Relaxed crystal structures

YRuP (Pnma), relaxed in BEEF-vdW:
{"group": "Pnma", "cell": {"a": 6.682, "b": 4.068, "c": 7.601}, "sites": [["Y", "4c", 0.0173, 0.25, 0.1843], ["Ru", "4c", 0.1492, 0.25, 0.5618], ["P", "4c", 0.2881, 0.25, 0.8863]]}

YRhP (Pnma), relaxed in BEEF-vdW:
{"group": "Pnma", "cell": {"a": 6.753, "b": 4.03, "c": 7.655}, "sites": [["Y", "4c", 0.0224, 0.25, 0.1842], ["Rh", "4c", 0.1509, 0.25, 0.5593], ["P", "4c", 0.2751, 0.25, 0.8848]]}

CaRhP (Pnma), relaxed in BEEF-vdW:
{"group": "Pnma", "cell": {"a": 6.859, "b": 4.122, "c": 7.556}, "sites": [["Ca", "4c", 0.0133, 0.25, 0.1842], ["Rh", "4c", 0.1408, 0.25, 0.5593], ["P", "4c", 0.2917, 0.25, 0.8952]]}

LaRuP (Pnma), relaxed in BEEF-vdW:
{"group": "Pnma", "cell": {"a": 6.988, "b": 4.211, "c": 8.537}, "sites": [["La", "4c", 0.0031, 0.25, 0.2011], ["Ru", "4c", 0.1361, 0.25, 0.5356], ["P", "4c", 0.294, 0.25, 0.9348]]}

ReCoP (Pnma), relaxed in BEEF-vdW:
{"group": "Pnma", "cell": {"a": 5.621, "b": 3.791, "c": 6.724}, "sites": [["Re", "4c", 0.0274, 0.25, 0.1686], ["Co", "4c", 0.1399, 0.25, 0.5721], ["P", "4c", 0.2586, 0.25, 0.8803]]}

Ru2P (Pnma), no spin, relaxed in r2SCAN:
{"group": "Pnma", "cell": {"a": 5.843, "b": 3.86, "c": 6.99}, "sites": [["Ru", "4c", 0.0132, 0.25, 0.1503], ["Ru", "4c", 0.1387, 0.25, 0.5787], ["P", "4c", 0.2501, 0.25, 0.8891]]}
